Relaxed surfaces of HfTiO4 (Pca21)

Miller indices refer to the conventional cell with roughly a = 5.5 Å, b = 9.6 Å, c = 5.1 Å. A slab's termination, or an adsorbate's site, needn't be the most stable one. Unless it was free, the lattice is the bulk crystal's, which may come from another functional.

A (100) slab (16 Hf, 64 O and 16 Ti atoms), relaxed in r2SCAN:
96
Lattice="-10.0405 0 0 -5.0202 -9.5637 0 0 0 25.0671" pbc="T T F"
O -12.417 -6.999 6.311
O -7.396 -6.999 6.311
O -7.381 -2.465 6.395
O -2.362 -2.464 6.396
O -10.043 -0.016 6.352
O -5.024 -0.015 6.352
O -10.267 -4.762 6.463
O -5.247 -4.762 6.463
Ti -8.763 -5.93 6.928
Ti -3.743 -5.93 6.928
Hf -8.763 -1.232 7.26
Hf -3.744 -1.231 7.26
Hf -11.169 -8.258 7.367
Hf -6.149 -8.259 7.367
Ti -11.399 -3.636 7.394
Ti -6.379 -3.637 7.394
O -7.922 -4.7 7.924
O -2.902 -4.699 7.924
O -9.551 -7.146 8.007
O -4.531 -7.146 8.007
O -12.656 -9.407 8.085
O -7.636 -9.407 8.086
O -10.04 -2.483 8.177
O -5.019 -2.484 8.177
O -10.113 -9.494 9.037
O -5.094 -9.492 9.038
O -7.499 -2.456 8.996
O -2.478 -2.457 8.997
O -12.035 -7.174 9.11
O -7.015 -7.175 9.11
O -10.52 -4.684 9.234
O -5.5 -4.684 9.233
Ti -8.872 -3.672 9.552
Ti -3.852 -3.672 9.552
Hf -13.636 -8.284 9.785
Hf -8.616 -8.284 9.785
Hf -6.127 -1.347 10.096
Hf -1.107 -1.347 10.096
Ti -11.365 -5.916 10.289
Ti -6.345 -5.916 10.289
O -8.038 -4.945 10.602
O -3.018 -4.944 10.602
O -9.537 -2.466 10.781
O -4.517 -2.466 10.781
O -7.685 -0.184 10.803
O -2.665 -0.184 10.803
O -9.937 -7.115 10.86
O -4.917 -7.115 10.86
O -12.448 -7.116 11.703
O -7.428 -7.116 11.703
O -7.027 -2.468 11.781
O -2.007 -2.468 11.782
O -5.176 -0.186 11.767
O -0.156 -0.186 11.767
O -10.549 -4.945 11.961
O -5.529 -4.944 11.961
Ti -8.856 -5.917 12.274
Ti -3.836 -5.917 12.275
Hf -8.636 -1.351 12.469
Hf -3.617 -1.351 12.469
Hf -11.13 -8.287 12.781
Hf -6.109 -8.287 12.781
Ti -11.384 -3.673 13.012
Ti -6.364 -3.674 13.012
O -8.011 -4.686 13.328
O -2.991 -4.686 13.329
O -12.626 -9.496 13.533
O -7.605 -9.497 13.535
O -9.529 -7.176 13.454
O -4.509 -7.176 13.454
O -10.009 -2.46 13.565
O -4.99 -2.459 13.566
O -7.535 -2.483 14.384
O -2.514 -2.484 14.385
O -10.152 -9.404 14.484
O -5.132 -9.404 14.485
O -12.067 -7.144 14.559
O -7.047 -7.144 14.56
O -10.438 -4.698 14.64
O -5.417 -4.699 14.64
Hf -13.687 -8.254 15.2
Hf -8.667 -8.253 15.2
Ti -8.898 -3.63 15.17
Ti -3.878 -3.631 15.17
Hf -6.266 -1.226 15.305
Hf -1.247 -1.225 15.305
Ti -11.281 -5.926 15.637
Ti -6.261 -5.926 15.638
O -7.763 -4.758 16.1
O -2.743 -4.759 16.1
O -9.901 -2.461 16.167
O -4.88 -2.462 16.167
O -7.544 -0.012 16.217
O -2.525 -0.012 16.217
O -9.913 -6.995 16.255
O -4.893 -6.995 16.255

A (100) slab with H2O added as an adsorbate (2 H, 16 Hf, 65 O and 16 Ti atoms), relaxed in r2SCAN with the first 30 atoms held:
99
Lattice="-10.0405 0 0 -5.0202 -9.5637 0 0 0 25.0671" pbc="T T F"
O -12.417 -6.999 6.311
O -7.396 -6.999 6.311
O -7.381 -2.465 6.395
O -2.362 -2.464 6.396
O -10.043 -0.016 6.352
O -5.024 -0.015 6.352
O -10.267 -4.762 6.463
O -5.247 -4.762 6.463
Ti -8.763 -5.93 6.928
Ti -3.743 -5.93 6.928
Hf -8.763 -1.232 7.26
Hf -3.744 -1.231 7.26
Hf -11.169 -8.258 7.367
Hf -6.149 -8.259 7.367
Ti -11.399 -3.636 7.394
Ti -6.379 -3.637 7.394
O -7.922 -4.7 7.924
O -2.902 -4.699 7.924
O -9.551 -7.146 8.007
O -4.531 -7.146 8.007
O -12.656 -9.407 8.085
O -7.636 -9.407 8.086
O -10.04 -2.483 8.177
O -5.019 -2.484 8.177
O -10.113 -9.494 9.037
O -5.094 -9.492 9.038
O -7.499 -2.456 8.996
O -2.478 -2.457 8.997
O -12.035 -7.174 9.11
O -7.015 -7.175 9.11
O -10.522 -4.68 9.24
O -5.502 -4.683 9.233
Ti -3.855 -3.667 9.548
Ti -8.872 -3.668 9.552
Hf -13.636 -8.284 9.789
Hf -8.613 -8.289 9.789
Hf -1.102 -1.355 10.1
Hf -6.125 -1.347 10.1
Ti -11.369 -5.917 10.288
Ti -6.351 -5.914 10.287
O -8.041 -4.944 10.602
O -3.025 -4.947 10.597
O -9.53 -2.468 10.789
O -4.514 -2.469 10.782
O -7.681 -0.179 10.809
O -2.659 -0.193 10.796
O -9.945 -7.117 10.859
O -4.928 -7.126 10.873
O -12.456 -7.114 11.692
O -7.431 -7.117 11.691
O -7.034 -2.466 11.775
O -1.995 -2.479 11.782
O -5.164 -0.184 11.753
O -0.149 -0.188 11.773
O -10.56 -4.95 11.981
O -5.539 -4.945 11.96
Ti -8.858 -5.913 12.27
Ti -3.834 -5.896 12.26
Hf -8.633 -1.353 12.481
Hf -3.601 -1.355 12.47
Hf -11.112 -8.278 12.757
Hf -6.086 -8.264 12.762
Ti -11.395 -3.685 13.038
Ti -6.377 -3.669 13.013
O -8.031 -4.682 13.334
O -3.017 -4.658 13.315
O -9.509 -7.182 13.434
O -12.612 -9.486 13.54
O -7.591 -9.468 13.507
O -4.493 -7.154 13.462
O -5.012 -2.444 13.546
O -10.022 -2.456 13.589
O -7.56 -2.476 14.372
O -2.536 -2.431 14.35
O -10.139 -9.405 14.455
O -5.108 -9.382 14.49
O -12.034 -7.114 14.515
O -7.021 -7.133 14.545
O -5.448 -4.674 14.633
O -10.479 -4.695 14.721
Hf -8.623 -8.286 15.156
Hf -13.671 -8.204 15.177
Ti -8.93 -3.64 15.176
Ti -3.907 -3.578 15.153
Hf -6.286 -1.203 15.274
Hf -1.212 -1.233 15.285
Ti -6.284 -5.897 15.631
Ti -11.298 -6.002 15.724
O -7.769 -4.765 16.109
O -2.808 -4.655 16.062
O -12.549 -9.523 16.238
O -9.862 -7.032 16.211
O -9.88 -2.442 16.187
O -4.934 -2.403 16.163
O -2.489 -0.024 16.201
O -4.892 -6.961 16.291
O -12.409 -6.944 17.311
H -13.357 -6.711 17.401
H -12.273 -7.89 17.502

A (100) slab with H2O added as an adsorbate (2 H, 16 Hf, 65 O and 16 Ti atoms), relaxed in r2SCAN with the first 30 atoms held:
99
Lattice="-10.0405 0 0 -5.0202 -9.5637 0 0 0 25.0671" pbc="T T F"
O -12.417 -6.999 6.311
O -7.396 -6.999 6.311
O -7.381 -2.465 6.395
O -2.362 -2.464 6.396
O -10.043 -0.016 6.352
O -5.024 -0.015 6.352
O -10.267 -4.762 6.463
O -5.247 -4.762 6.463
Ti -8.763 -5.93 6.928
Ti -3.743 -5.93 6.928
Hf -8.763 -1.232 7.26
Hf -3.744 -1.231 7.26
Hf -11.169 -8.258 7.367
Hf -6.149 -8.259 7.367
Ti -11.399 -3.636 7.394
Ti -6.379 -3.637 7.394
O -7.922 -4.7 7.924
O -2.902 -4.699 7.924
O -9.551 -7.146 8.007
O -4.531 -7.146 8.007
O -12.656 -9.407 8.085
O -7.636 -9.407 8.086
O -10.04 -2.483 8.177
O -5.019 -2.484 8.177
O -10.113 -9.494 9.037
O -5.094 -9.492 9.038
O -7.499 -2.456 8.996
O -2.478 -2.457 8.997
O -12.035 -7.174 9.11
O -7.015 -7.175 9.11
O -10.522 -4.686 9.234
O -5.498 -4.686 9.239
Ti -8.869 -3.683 9.546
Ti -3.85 -3.68 9.555
Hf -13.636 -8.279 9.783
Hf -8.616 -8.275 9.782
Hf -1.104 -1.351 10.089
Hf -6.124 -1.35 10.09
Ti -11.367 -5.911 10.299
Ti -6.336 -5.924 10.299
O -8.032 -4.939 10.606
O -3.02 -4.941 10.623
O -9.534 -2.469 10.766
O -4.514 -2.468 10.778
O -7.687 -0.187 10.789
O -2.668 -0.188 10.783
O -9.938 -7.106 10.853
O -4.913 -7.115 10.867
O -12.449 -7.113 11.716
O -7.437 -7.12 11.686
O -7.005 -2.465 11.818
O -1.983 -2.446 11.844
O -5.192 -0.185 11.756
O -0.17 -0.197 11.751
O -10.543 -4.934 11.966
O -5.506 -4.949 11.978
Ti -8.866 -5.912 12.273
Ti -3.829 -5.914 12.313
Hf -8.655 -1.353 12.434
Hf -3.621 -1.325 12.444
Hf -11.148 -8.301 12.79
Hf -6.146 -8.305 12.773
Ti -6.322 -3.664 13.044
Ti -11.333 -3.65 13.067
O -7.957 -4.724 13.333
O -9.552 -7.175 13.446
O -2.966 -4.682 13.37
O -12.668 -9.513 13.519
O -7.706 -9.437 13.483
O -4.521 -7.211 13.464
O -9.865 -2.564 13.56
O -4.913 -2.454 13.605
O -5.176 -9.5 14.447
O -10.198 -9.404 14.501
O -7.022 -7.184 14.527
O -7.406 -2.583 14.473
O -2.35 -2.513 14.55
O -12.085 -7.199 14.564
O -10.402 -4.762 14.641
O -5.341 -4.722 14.661
Hf -13.681 -8.35 15.15
Hf -8.672 -8.262 15.169
Ti -8.812 -3.746 15.162
Ti -3.776 -3.662 15.198
Hf -6.172 -1.303 15.361
Ti -11.273 -5.973 15.632
Ti -6.195 -5.987 15.604
Hf -1.137 -1.222 15.555
O -7.677 -4.913 16.112
O -2.712 -4.822 16.153
O -9.76 -2.63 16.196
O -4.79 -2.5 16.22
O -7.557 -0.117 16.236
O -2.581 -0.006 16.217
O -4.881 -7.139 16.285
O -9.928 -7.029 16.269
H -9.153 -0.435 17.343
O -10.12 -0.268 17.331
H -5.249 -8.877 17.45

A (100) slab with H2O added as an adsorbate (2 H, 16 Hf, 65 O and 16 Ti atoms), relaxed in r2SCAN with the first 30 atoms held:
99
Lattice="-10.0405 0 0 -5.0202 -9.5637 0 0 0 25.0671" pbc="T T F"
O -12.417 -6.999 6.311
O -7.396 -6.999 6.311
O -7.381 -2.465 6.395
O -2.362 -2.464 6.396
O -10.043 -0.016 6.352
O -5.024 -0.015 6.352
O -10.267 -4.762 6.463
O -5.247 -4.762 6.463
Ti -8.763 -5.93 6.928
Ti -3.743 -5.93 6.928
Hf -8.763 -1.232 7.26
Hf -3.744 -1.231 7.26
Hf -11.169 -8.258 7.367
Hf -6.149 -8.259 7.367
Ti -11.399 -3.636 7.394
Ti -6.379 -3.637 7.394
O -7.922 -4.7 7.924
O -2.902 -4.699 7.924
O -9.551 -7.146 8.007
O -4.531 -7.146 8.007
O -12.656 -9.407 8.085
O -7.636 -9.407 8.086
O -10.04 -2.483 8.177
O -5.019 -2.484 8.177
O -10.113 -9.494 9.037
O -5.094 -9.492 9.038
O -7.499 -2.456 8.996
O -2.478 -2.457 8.997
O -12.035 -7.174 9.11
O -7.015 -7.175 9.11
O -10.516 -4.689 9.241
O -5.507 -4.697 9.251
Ti -8.861 -3.678 9.543
Ti -3.858 -3.667 9.541
Hf -13.634 -8.283 9.808
Hf -8.619 -8.305 9.807
Hf -6.105 -1.361 10.086
Hf -1.093 -1.36 10.094
Ti -11.379 -5.91 10.291
Ti -6.363 -5.928 10.305
O -8.049 -4.955 10.61
O -3.013 -4.931 10.607
O -9.531 -2.482 10.781
O -4.492 -2.48 10.772
O -7.665 -0.196 10.764
O -2.634 -0.203 10.773
O -9.967 -7.131 10.909
O -4.959 -7.147 10.938
O -12.508 -7.135 11.645
O -7.457 -7.131 11.73
O -7.022 -2.501 11.736
O -5.093 -0.172 11.661
O -1.99 -2.487 11.795
O -0.115 -0.171 11.791
O -10.562 -4.927 12.003
O -5.536 -4.94 11.984
Ti -8.854 -5.897 12.299
Ti -3.817 -5.848 12.27
Hf -8.628 -1.397 12.435
Hf -3.571 -1.321 12.449
Hf -11.086 -8.265 12.658
Hf -5.979 -8.199 12.805
Ti -6.382 -3.657 13.021
Ti -11.437 -3.689 13.08
O -8.032 -4.675 13.365
O -2.96 -4.717 13.375
O -7.446 -0.074 13.38
O -7.464 -9.489 13.483
O -4.981 -2.442 13.459
O -9.624 -7.034 13.551
O -4.493 -6.987 13.57
O -10.058 -2.406 13.621
O -10.057 -9.427 14.312
O -12.002 -7.347 14.338
O -7.595 -2.442 14.359
O -2.582 -2.387 14.385
O -7.055 -7.11 14.505
O -5.044 -9.187 14.578
O -5.525 -4.474 14.718
O -10.544 -4.635 14.81
Hf -8.478 -8.456 15.116
Hf -6.583 -0.86 15.139
Ti -8.972 -3.558 15.204
Ti -4.206 -3.134 15.201
Hf -1.096 -1.179 15.211
Hf -13.749 -7.756 15.427
Ti -10.897 -6.349 15.404
Ti -6.456 -5.77 15.6
O -5.183 -2.004 16.111
O -12.751 -9.292 16.209
O -7.907 -4.7 16.171
O -9.827 -2.337 16.217
O -2.411 -0.12 16.224
O -9.637 -7.28 16.253
O -5.173 -6.7 16.428
O -12.439 -6.325 16.521
H -12.84 -5.421 16.712
O -3.356 -3.971 16.663
H -3.604 -3.674 17.544

A (100) slab with NH3 added as an adsorbate (3 H, 16 Hf, 1 N, 64 O and 16 Ti atoms), relaxed in r2SCAN with the first 30 atoms held:
100
Lattice="-10.0405 0 0 -5.0202 -9.5637 0 0 0 25.0671" pbc="T T F"
O -12.417 -6.999 6.311
O -7.396 -6.999 6.311
O -7.381 -2.465 6.395
O -2.362 -2.464 6.396
O -10.043 -0.016 6.352
O -5.024 -0.015 6.352
O -10.267 -4.762 6.463
O -5.247 -4.762 6.463
Ti -8.763 -5.93 6.928
Ti -3.743 -5.93 6.928
Hf -8.763 -1.232 7.26
Hf -3.744 -1.231 7.26
Hf -11.169 -8.258 7.367
Hf -6.149 -8.259 7.367
Ti -11.399 -3.636 7.394
Ti -6.379 -3.637 7.394
O -7.922 -4.7 7.924
O -2.902 -4.699 7.924
O -9.551 -7.146 8.007
O -4.531 -7.146 8.007
O -12.656 -9.407 8.085
O -7.636 -9.407 8.086
O -10.04 -2.483 8.177
O -5.019 -2.484 8.177
O -10.113 -9.494 9.037
O -5.094 -9.492 9.038
O -7.499 -2.456 8.996
O -2.478 -2.457 8.997
O -12.035 -7.174 9.11
O -7.015 -7.175 9.11
O -10.521 -4.68 9.243
O -5.501 -4.684 9.233
Ti -3.854 -3.668 9.549
Ti -8.871 -3.67 9.553
Hf -13.639 -8.286 9.786
Hf -8.613 -8.289 9.789
Hf -1.099 -1.36 10.098
Hf -6.126 -1.346 10.099
Ti -11.367 -5.92 10.292
Ti -6.35 -5.914 10.288
O -8.036 -4.94 10.603
O -3.026 -4.949 10.598
O -9.526 -2.469 10.79
O -4.514 -2.465 10.78
O -7.68 -0.174 10.811
O -2.656 -0.195 10.79
O -9.94 -7.113 10.857
O -4.926 -7.129 10.877
O -12.44 -7.102 11.714
O -7.43 -7.112 11.689
O -7.033 -2.462 11.775
O -1.988 -2.484 11.778
O -5.162 -0.178 11.754
O -0.148 -0.191 11.768
O -10.551 -4.942 11.982
O -5.535 -4.944 11.962
Ti -8.855 -5.91 12.274
Ti -3.828 -5.892 12.266
Hf -8.632 -1.353 12.48
Hf -3.591 -1.355 12.464
Hf -11.104 -8.284 12.768
Hf -6.082 -8.261 12.75
Ti -11.39 -3.687 13.041
Ti -6.368 -3.662 13.013
O -8.025 -4.68 13.341
O -3.004 -4.66 13.321
O -9.516 -7.17 13.439
O -12.607 -9.488 13.545
O -7.613 -9.439 13.482
O -4.486 -7.159 13.459
O -5.007 -2.437 13.54
O -10.021 -2.451 13.598
O -2.537 -2.408 14.335
O -7.554 -2.474 14.371
O -10.145 -9.39 14.468
O -5.119 -9.399 14.471
O -7.003 -7.13 14.539
O -12.047 -7.116 14.607
O -5.437 -4.667 14.634
O -10.463 -4.684 14.733
Hf -8.593 -8.3 15.145
Hf -13.701 -8.217 15.185
Ti -8.904 -3.651 15.18
Ti -3.908 -3.549 15.156
Hf -1.181 -1.266 15.29
Hf -6.305 -1.181 15.28
Ti -6.259 -5.898 15.627
Ti -11.252 -6.003 15.756
O -7.743 -4.766 16.12
O -2.801 -4.59 16.069
O -12.569 -9.507 16.245
O -9.795 -7.023 16.208
O -9.849 -2.452 16.206
O -4.948 -2.377 16.167
O -2.459 -0.038 16.192
O -4.865 -6.958 16.285
N -12.138 -6.657 17.683
H -13.125 -6.408 17.69
H -12.041 -7.661 17.82
H -11.682 -6.189 18.461

A (100) slab with NH3 added as an adsorbate (3 H, 16 Hf, 1 N, 64 O and 16 Ti atoms), relaxed in r2SCAN with the first 30 atoms held:
100
Lattice="-10.0405 0 0 -5.0202 -9.5637 0 0 0 25.0671" pbc="T T F"
O -12.417 -6.999 6.311
O -7.396 -6.999 6.311
O -7.381 -2.465 6.395
O -2.362 -2.464 6.396
O -10.043 -0.016 6.352
O -5.024 -0.015 6.352
O -10.267 -4.762 6.463
O -5.247 -4.762 6.463
Ti -8.763 -5.93 6.928
Ti -3.743 -5.93 6.928
Hf -8.763 -1.232 7.26
Hf -3.744 -1.231 7.26
Hf -11.169 -8.258 7.367
Hf -6.149 -8.259 7.367
Ti -11.399 -3.636 7.394
Ti -6.379 -3.637 7.394
O -7.922 -4.7 7.924
O -2.902 -4.699 7.924
O -9.551 -7.146 8.007
O -4.531 -7.146 8.007
O -12.656 -9.407 8.085
O -7.636 -9.407 8.086
O -10.04 -2.483 8.177
O -5.019 -2.484 8.177
O -10.113 -9.494 9.037
O -5.094 -9.492 9.038
O -7.499 -2.456 8.996
O -2.478 -2.457 8.997
O -12.035 -7.174 9.11
O -7.015 -7.175 9.11
O -10.515 -4.687 9.243
O -5.505 -4.697 9.252
Ti -8.859 -3.681 9.545
Ti -3.861 -3.665 9.542
Hf -13.635 -8.282 9.81
Hf -8.621 -8.302 9.802
Hf -6.109 -1.358 10.08
Hf -1.09 -1.363 10.103
Ti -11.383 -5.905 10.29
Ti -6.36 -5.933 10.308
O -8.042 -4.952 10.609
O -3.01 -4.921 10.608
O -9.531 -2.485 10.788
O -4.495 -2.472 10.768
O -7.671 -0.199 10.759
O -2.636 -0.204 10.771
O -9.961 -7.116 10.897
O -4.95 -7.139 10.945
O -12.507 -7.129 11.643
O -5.092 -0.154 11.641
O -7.44 -7.133 11.728
O -7.018 -2.496 11.745
O -1.994 -2.475 11.84
O -0.114 -0.165 11.79
O -10.564 -4.933 12.019
O -5.537 -4.929 11.988
Ti -8.851 -5.914 12.297
Ti -3.817 -5.844 12.272
Hf -8.633 -1.391 12.439
Hf -3.576 -1.288 12.424
Hf -11.081 -8.25 12.658
Hf -5.963 -8.197 12.833
Ti -6.406 -3.669 13.019
Ti -11.429 -3.71 13.114
O -8.016 -4.684 13.373
O -2.974 -4.7 13.377
O -4.961 -2.44 13.45
O -7.442 -0.066 13.367
O -7.433 -9.533 13.506
O -9.566 -7.084 13.509
O -4.495 -6.952 13.59
O -10.057 -2.398 13.635
O -10.06 -9.439 14.294
O -11.988 -7.325 14.326
O -7.604 -2.432 14.368
O -7.06 -7.126 14.506
O -2.561 -2.444 14.52
O -5.025 -9.153 14.576
O -5.525 -4.453 14.733
O -10.561 -4.625 14.824
Hf -8.509 -8.444 15.125
Ti -4.247 -3.081 15.137
Hf -6.617 -0.828 15.132
Ti -9.01 -3.543 15.213
Hf -1.089 -1.127 15.209
Hf -13.714 -7.673 15.469
Ti -10.98 -6.342 15.512
Ti -6.496 -5.758 15.583
O -5.188 -1.966 16.093
O -12.784 -9.278 16.208
O -7.927 -4.685 16.177
O -9.856 -2.322 16.236
O -2.413 -0.101 16.237
O -9.655 -7.31 16.274
O -5.208 -6.631 16.446
O -12.44 -6.358 16.532
H -3.092 -4.89 16.953
N -3.509 -3.942 17.009
H -2.824 -3.322 17.432
H -4.287 -3.984 17.66

A (100) slab (16 Hf, 64 O and 16 Ti atoms), relaxed in r2SCAN with the first 30 atoms held:
96
Lattice="-10.0405 0 0 -5.0202 -9.5637 0 0 0 25.0671" pbc="T T F"
O -12.417 -6.999 6.311
O -7.396 -6.999 6.311
O -7.381 -2.465 6.395
O -2.362 -2.464 6.396
O -10.043 -0.016 6.352
O -5.024 -0.015 6.352
O -10.267 -4.762 6.463
O -5.247 -4.762 6.463
Ti -8.763 -5.93 6.928
Ti -3.743 -5.93 6.928
Hf -8.763 -1.232 7.26
Hf -3.744 -1.231 7.26
Hf -11.169 -8.258 7.367
Hf -6.149 -8.259 7.367
Ti -11.399 -3.636 7.394
Ti -6.379 -3.637 7.394
O -7.922 -4.7 7.924
O -2.902 -4.699 7.924
O -9.551 -7.146 8.007
O -4.531 -7.146 8.007
O -12.656 -9.407 8.085
O -7.636 -9.407 8.086
O -10.04 -2.483 8.177
O -5.019 -2.484 8.177
O -10.113 -9.494 9.037
O -5.094 -9.492 9.038
O -7.499 -2.456 8.996
O -2.478 -2.457 8.997
O -12.035 -7.174 9.11
O -7.015 -7.175 9.11
O -10.518 -4.682 9.245
O -5.505 -4.697 9.247
Ti -8.857 -3.686 9.546
Ti -3.864 -3.664 9.541
Hf -13.635 -8.279 9.81
Hf -8.621 -8.296 9.795
Hf -6.116 -1.353 10.081
Hf -1.081 -1.37 10.101
Ti -11.39 -5.898 10.292
Ti -6.355 -5.935 10.306
O -8.04 -4.955 10.603
O -3.019 -4.92 10.612
O -9.527 -2.487 10.791
O -4.501 -2.464 10.761
O -7.666 -0.186 10.78
O -2.635 -0.208 10.763
O -9.956 -7.101 10.871
O -4.943 -7.137 10.942
O -5.094 -0.14 11.643
O -7.441 -7.15 11.714
O -12.507 -7.127 11.652
O -7.022 -2.495 11.749
O -1.991 -2.471 11.846
O -0.117 -0.166 11.793
O -10.59 -4.95 12.022
O -5.549 -4.941 11.979
Ti -8.876 -5.962 12.271
Ti -3.827 -5.85 12.279
Hf -3.563 -1.26 12.388
Hf -8.64 -1.389 12.453
Hf -11.119 -8.273 12.687
Hf -5.97 -8.209 12.855
Ti -6.48 -3.716 13.008
Ti -11.422 -3.712 13.128
O -8.057 -4.692 13.341
O -3.019 -4.664 13.387
O -4.956 -2.443 13.419
O -7.439 -0.094 13.415
O -7.442 -9.548 13.519
O -9.553 -7.141 13.471
O -4.486 -6.969 13.59
O -10.051 -2.402 13.633
O -10.07 -9.47 14.333
O -11.98 -7.305 14.346
O -7.584 -2.467 14.37
O -7.08 -7.125 14.497
O -5.031 -9.167 14.58
O -2.522 -2.492 14.565
O -5.541 -4.525 14.674
O -10.57 -4.621 14.806
Ti -4.245 -3.152 14.947
Hf -8.54 -8.426 15.142
Ti -9.018 -3.549 15.216
Hf -1.102 -1.123 15.248
Hf -6.588 -0.884 15.18
Hf -13.711 -7.678 15.495
Ti -11.05 -6.295 15.573
Ti -6.506 -5.785 15.605
O -5.13 -2.127 16.051
O -12.743 -9.281 16.214
O -7.944 -4.701 16.166
O -9.828 -2.309 16.234
O -2.42 -0.068 16.241
O -9.705 -7.299 16.274
O -5.248 -6.695 16.449
O -12.542 -6.275 16.509
